Relaxed surfaces of Sn6SiO8 (F-43m)

Miller indices refer to the conventional cell with roughly a = 10.3 Å. A slab's termination, or an adsorbate's site, needn't be the most stable one. Unless it was free, the lattice is the bulk crystal's, which may come from another functional.

A (110) slab with H added as an adsorbate (HO16Si2Sn12, net moment 1 μB), relaxed in r2SCAN with the first 17 atoms held:
31
Lattice="7.3241 0 0 0 10.3578 0 0 0 21.4736" pbc="T T F"
Sn 1.885 10.021 6.014
Sn 5.439 10.021 6.014
O 3.662 7.069 6.224
O 0 9.153 6.185
O 1.483 1.022 7.605
O 5.841 1.022 7.605
Si 3.662 7.756 7.607
Sn 0 7.752 7.743
O 2.321 8.783 7.775
O 5.004 8.783 7.775
Sn 0 2.46 7.871
O 3.662 6.815 9.004
O 0 9.284 9.174
Sn 1.766 0 9.422
Sn 5.558 0 9.422
Sn 1.896 5.179 9.552
Sn 5.428 5.179 9.552
O 7.22 1.764 9.904
O 3.68 4.115 9.88
Sn 3.672 7.738 11.131
O 1.435 3.519 11.204
Si 0.039 2.69 11.259
O 2.121 6.338 11.268
O 5.214 6.325 11.286
O 6.111 3.731 11.388
Sn 3.473 2.761 11.475
O 0.041 1.581 12.465
O 3.701 4.291 12.891
Sn 5.603 5.176 12.986
Sn 2.179 5.712 13.278
H 0.186 1.88 13.364

A (110) slab with H added as an adsorbate (HO16Si2Sn12, net moment 1 μB), relaxed in r2SCAN with the first 17 atoms held:
31
Lattice="7.3241 0 0 0 10.3578 0 0 0 21.4736" pbc="T T F"
Sn 1.885 10.021 6.014
Sn 5.439 10.021 6.014
O 3.662 7.069 6.224
O 0 9.153 6.185
O 1.483 1.022 7.605
O 5.841 1.022 7.605
Si 3.662 7.756 7.607
Sn 0 7.752 7.743
O 2.321 8.783 7.775
O 5.004 8.783 7.775
Sn 0 2.46 7.871
O 3.662 6.815 9.004
O 0 9.284 9.174
Sn 1.766 0 9.422
Sn 5.558 0 9.422
Sn 1.896 5.179 9.552
Sn 5.428 5.179 9.552
O 0.105 1.774 9.912
O 3.647 4.116 9.891
Sn 3.652 7.734 11.15
O 5.884 3.509 11.223
Si 7.285 2.698 11.276
O 2.098 6.332 11.282
O 5.211 6.337 11.264
O 1.216 3.736 11.385
Sn 3.855 2.775 11.5
O 7.211 1.707 12.577
H 0.646 1.16 12.782
O 3.608 4.317 12.896
Sn 1.698 5.185 12.986
Sn 5.128 5.732 13.285
